Relaxed structures from a DFT study of the etch step CH3Cl(g) → CH3 (on 1 Si) + Cl (on 1 Si) (CH3Cl breaking its C-Cl bond) on bare NiSi(010), in the setting Pnma, whose b is the shortest axis

They can include metastable forms and reference structures, such as a clean host or a free molecule. Learned potentials proposed many of the starting structures, and made any amorphous part.

A slab (40 Ni and 40 Si atoms), relaxed in r2SCAN+rVV10 with the first 32 atoms held:
80
Lattice="10.1792 0 0 0 11.0949 0 0 0 22.5" pbc="T T F"
Si 4.181 0.468 6
Si 9.271 0.468 6
Si 1.636 2.305 6
Si 6.726 2.305 6
Ni 5.048 3.819 6
Ni 10.138 3.819 6
Ni 2.503 4.502 6
Ni 7.593 4.502 6
Si 4.181 6.016 6
Si 9.271 6.016 6
Si 1.636 7.853 6
Si 6.726 7.853 6
Ni 5.048 9.367 6
Ni 10.138 9.367 6
Ni 2.503 10.049 6
Ni 7.593 10.049 6
Ni 2.586 1.045 7.674
Ni 7.676 1.045 7.674
Ni 0.041 1.728 7.674
Ni 5.131 1.728 7.674
Si 3.453 3.242 7.674
Si 8.543 3.242 7.674
Si 0.908 5.079 7.674
Si 5.998 5.079 7.674
Ni 2.586 6.593 7.674
Ni 7.676 6.593 7.674
Ni 0.041 7.276 7.674
Ni 5.131 7.276 7.674
Si 3.453 8.79 7.674
Si 8.543 8.79 7.674
Si 0.908 10.626 7.674
Si 5.998 10.626 7.674
Si 4.18 5.852 9.196
Si 9.27 5.852 9.196
Si 1.635 8.017 9.196
Si 6.725 8.017 9.196
Si 4.164 0.571 9.425
Si 9.253 0.57 9.425
Si 1.619 2.203 9.425
Si 6.708 2.203 9.425
Ni 5.028 3.724 9.368
Ni 10.118 3.723 9.367
Ni 2.472 4.403 9.354
Ni 7.562 4.403 9.354
Ni 5.017 9.465 9.353
Ni 10.107 9.466 9.355
Ni 2.484 10.145 9.367
Ni 7.573 10.145 9.368
Ni 2.581 6.606 10.631
Ni 7.671 6.606 10.632
Ni 0.036 7.262 10.632
Ni 5.126 7.263 10.631
Si 0.878 5.157 10.909
Si 5.967 5.158 10.909
Si 3.423 8.711 10.909
Si 8.512 8.711 10.909
Si 3.486 3.318 11.163
Si 8.576 3.319 11.162
Si 6.03 10.549 11.162
Si 0.942 10.55 11.163
Ni 2.538 1.102 11.252
Ni 7.627 1.102 11.253
Ni 5.083 1.67 11.254
Ni 10.172 1.671 11.253
Ni 2.462 4.94 12.517
Ni 7.551 4.94 12.517
Ni 5.007 8.926 12.519
Ni 10.096 8.931 12.517
Si 4.125 0.001 12.617
Si 9.214 0.002 12.615
Si 1.581 2.771 12.617
Si 6.67 2.773 12.616
Ni 4.966 4.197 12.606
Ni 10.057 4.194 12.605
Si 4.26 6.422 12.585
Si 9.352 6.418 12.585
Si 1.715 7.449 12.584
Si 6.807 7.449 12.586
Ni 2.421 9.673 12.606
Ni 7.511 9.673 12.606

A slab (1 C, 1 Cl, 3 H, 40 Ni and 40 Si atoms), relaxed in r2SCAN+rVV10 with the first 32 atoms held:
85
Lattice="10.1792 0 0 0 11.0949 0 0 0 22.5" pbc="T T F"
Si 4.181 0.468 6
Si 9.271 0.468 6
Si 1.636 2.305 6
Si 6.726 2.305 6
Ni 5.048 3.819 6
Ni 10.138 3.819 6
Ni 2.503 4.502 6
Ni 7.593 4.502 6
Si 4.181 6.016 6
Si 9.271 6.016 6
Si 1.636 7.853 6
Si 6.726 7.853 6
Ni 5.048 9.367 6
Ni 10.138 9.367 6
Ni 2.503 10.049 6
Ni 7.593 10.049 6
Ni 2.586 1.045 7.674
Ni 7.676 1.045 7.674
Ni 0.041 1.728 7.674
Ni 5.131 1.728 7.674
Si 3.453 3.242 7.674
Si 8.543 3.242 7.674
Si 0.908 5.079 7.674
Si 5.998 5.079 7.674
Ni 2.586 6.593 7.674
Ni 7.676 6.593 7.674
Ni 0.041 7.276 7.674
Ni 5.131 7.276 7.674
Si 3.453 8.79 7.674
Si 8.543 8.79 7.674
Si 0.908 10.626 7.674
Si 5.998 10.626 7.674
Si 4.184 5.846 9.187
Si 9.269 5.841 9.187
Si 1.637 8.027 9.191
Si 6.713 8.026 9.192
Ni 2.471 4.408 9.337
Si 4.158 0.575 9.416
Si 9.266 0.574 9.426
Si 1.62 2.209 9.415
Si 6.712 2.204 9.421
Ni 5.03 3.722 9.369
Ni 10.116 3.719 9.363
Ni 7.561 4.399 9.359
Ni 5.003 9.478 9.385
Ni 10.115 9.474 9.379
Ni 2.483 10.147 9.365
Ni 7.581 10.15 9.359
Ni 2.579 6.602 10.605
Ni 7.669 6.606 10.612
Ni 0.038 7.25 10.611
Ni 5.105 7.269 10.622
Si 0.887 5.143 10.904
Si 5.963 5.167 10.903
Si 8.507 8.699 10.895
Si 3.366 8.718 10.966
Ni 2.547 1.13 11.237
Ni 7.642 1.11 11.247
Ni 5.085 1.682 11.236
Si 3.476 3.34 11.161
Si 8.593 3.318 11.173
Si 1.03 10.513 11.212
Si 6.08 10.551 11.161
Ni 0.012 1.665 11.258
Ni 7.552 4.948 12.508
Ni 2.463 4.966 12.534
Ni 5.03 8.932 12.486
Ni 10.095 8.904 12.491
Si 4.117 11.053 12.494
Si 1.592 2.777 12.646
Si 6.675 2.776 12.613
Ni 4.97 4.197 12.598
Ni 10.067 4.205 12.614
Si 4.277 6.422 12.585
Si 9.344 6.422 12.574
Si 1.675 7.366 12.555
Si 6.81 7.434 12.577
Ni 7.53 9.651 12.618
Si 9.228 11.076 12.564
Ni 2.425 9.588 12.809
Cl 1.833 10.172 15.035
H 3.467 0.753 15.384
H 4.058 10.213 15.842
C 3.232 10.916 15.894
H 2.915 -0.001 16.917

A slab (1 C, 1 Cl, 3 H, 40 Ni and 40 Si atoms), relaxed in r2SCAN+rVV10 with the first 32 atoms held:
85
Lattice="10.1792 0 0 0 11.0949 0 0 0 22.5" pbc="T T F"
Si 4.181 0.468 6
Si 9.271 0.468 6
Si 1.636 2.305 6
Si 6.726 2.305 6
Ni 5.048 3.819 6
Ni 10.138 3.819 6
Ni 2.503 4.502 6
Ni 7.593 4.502 6
Si 4.181 6.016 6
Si 9.271 6.016 6
Si 1.636 7.853 6
Si 6.726 7.853 6
Ni 5.048 9.367 6
Ni 10.138 9.367 6
Ni 2.503 10.049 6
Ni 7.593 10.049 6
Ni 2.586 1.045 7.674
Ni 7.676 1.045 7.674
Ni 0.041 1.728 7.674
Ni 5.131 1.728 7.674
Si 3.453 3.242 7.674
Si 8.543 3.242 7.674
Si 0.908 5.079 7.674
Si 5.998 5.079 7.674
Ni 2.586 6.593 7.674
Ni 7.676 6.593 7.674
Ni 0.041 7.276 7.674
Ni 5.131 7.276 7.674
Si 3.453 8.79 7.674
Si 8.543 8.79 7.674
Si 0.908 10.626 7.674
Si 5.998 10.626 7.674
Si 4.185 5.846 9.188
Si 9.269 5.844 9.188
Si 1.636 8.028 9.19
Si 6.714 8.025 9.193
Ni 2.472 4.406 9.34
Si 4.158 0.574 9.42
Si 9.265 0.573 9.426
Si 1.621 2.206 9.419
Si 6.713 2.203 9.422
Ni 5.03 3.722 9.368
Ni 10.117 3.72 9.364
Ni 7.561 4.401 9.358
Ni 5.003 9.475 9.38
Ni 10.114 9.474 9.376
Ni 2.481 10.148 9.363
Ni 7.58 10.149 9.357
Ni 2.581 6.603 10.603
Ni 7.669 6.607 10.617
Ni 0.037 7.253 10.615
Ni 5.107 7.269 10.625
Si 0.886 5.146 10.904
Si 5.964 5.165 10.905
Si 8.508 8.703 10.897
Si 3.37 8.721 10.961
Ni 2.546 1.124 11.246
Ni 7.641 1.108 11.249
Ni 5.085 1.681 11.241
Si 3.48 3.337 11.16
Si 8.589 3.318 11.169
Si 1.021 10.514 11.213
Si 6.072 10.554 11.155
Ni 0.01 1.667 11.256
Ni 7.551 4.945 12.511
Ni 2.464 4.963 12.53
Si 1.677 7.372 12.549
Ni 5.028 8.938 12.489
Ni 10.09 8.908 12.498
Si 4.124 11.066 12.524
Si 1.591 2.778 12.638
Si 6.677 2.772 12.617
Ni 4.972 4.193 12.6
Ni 10.065 4.201 12.611
Si 4.278 6.416 12.581
Si 9.343 6.42 12.575
Si 6.811 7.442 12.578
Ni 7.526 9.661 12.613
Si 9.229 11.084 12.578
Ni 2.431 9.592 12.792
Cl 2.006 10.04 15.117
H 4.25 9.451 15.563
H 3.143 8.051 15.681
C 3.296 9.094 15.941
H 3.186 9.267 17.007

A slab (1 C, 1 Cl, 3 H, 40 Ni and 40 Si atoms), relaxed in r2SCAN+rVV10 with the first 32 atoms held:
85
Lattice="10.1792 0 0 0 11.0949 0 0 0 22.5" pbc="T T F"
Si 4.181 0.468 6
Si 9.271 0.468 6
Si 1.636 2.305 6
Si 6.726 2.305 6
Ni 5.048 3.819 6
Ni 10.138 3.819 6
Ni 2.503 4.502 6
Ni 7.593 4.502 6
Si 4.181 6.016 6
Si 9.271 6.016 6
Si 1.636 7.853 6
Si 6.726 7.853 6
Ni 5.048 9.367 6
Ni 10.138 9.367 6
Ni 2.503 10.049 6
Ni 7.593 10.049 6
Ni 2.586 1.045 7.674
Ni 7.676 1.045 7.674
Ni 0.041 1.728 7.674
Ni 5.131 1.728 7.674
Si 3.453 3.242 7.674
Si 8.543 3.242 7.674
Si 0.908 5.079 7.674
Si 5.998 5.079 7.674
Ni 2.586 6.593 7.674
Ni 7.676 6.593 7.674
Ni 0.041 7.276 7.674
Ni 5.131 7.276 7.674
Si 3.453 8.79 7.674
Si 8.543 8.79 7.674
Si 0.908 10.626 7.674
Si 5.998 10.626 7.674
Si 4.181 5.845 9.196
Si 9.265 5.855 9.193
Si 1.634 8.026 9.19
Si 6.726 8.018 9.196
Ni 7.561 4.404 9.347
Ni 10.102 9.468 9.347
Si 4.17 0.567 9.424
Si 9.254 0.574 9.431
Si 1.613 2.2 9.414
Si 6.712 2.196 9.427
Ni 5.034 3.719 9.36
Ni 10.115 3.722 9.382
Ni 2.474 4.39 9.389
Ni 5.019 9.463 9.352
Ni 2.483 10.15 9.369
Ni 7.572 10.146 9.365
Ni 2.583 6.614 10.619
Ni 7.671 6.611 10.633
Ni 0.032 7.276 10.623
Ni 5.128 7.259 10.631
Si 0.864 5.184 10.899
Si 5.974 5.153 10.905
Si 3.428 8.713 10.905
Si 8.51 8.724 10.912
Ni 2.54 1.087 11.222
Si 3.517 3.295 11.175
Si 8.558 3.31 11.159
Si 0.928 10.544 11.164
Si 6.04 10.538 11.168
Ni 7.63 1.099 11.26
Ni 5.097 1.661 11.256
Ni 10.166 1.661 11.276
Ni 2.464 4.923 12.472
Ni 7.556 4.94 12.518
Ni 5.007 8.915 12.524
Ni 10.092 8.921 12.531
Si 1.558 2.777 12.556
Si 6.681 2.762 12.65
Ni 4.983 4.195 12.612
Ni 10.042 4.214 12.59
Si 4.255 6.412 12.578
Si 9.34 6.443 12.582
Si 6.811 7.45 12.589
Si 1.72 7.453 12.577
Ni 2.421 9.675 12.597
Ni 7.516 9.673 12.62
Si 4.131 11.086 12.614
Si 9.219 0.008 12.661
Cl 1.907 1.894 15.022
H 4.218 2.375 15.132
H 3.209 3.859 15.128
C 3.334 2.858 15.539
H 3.335 2.861 16.625
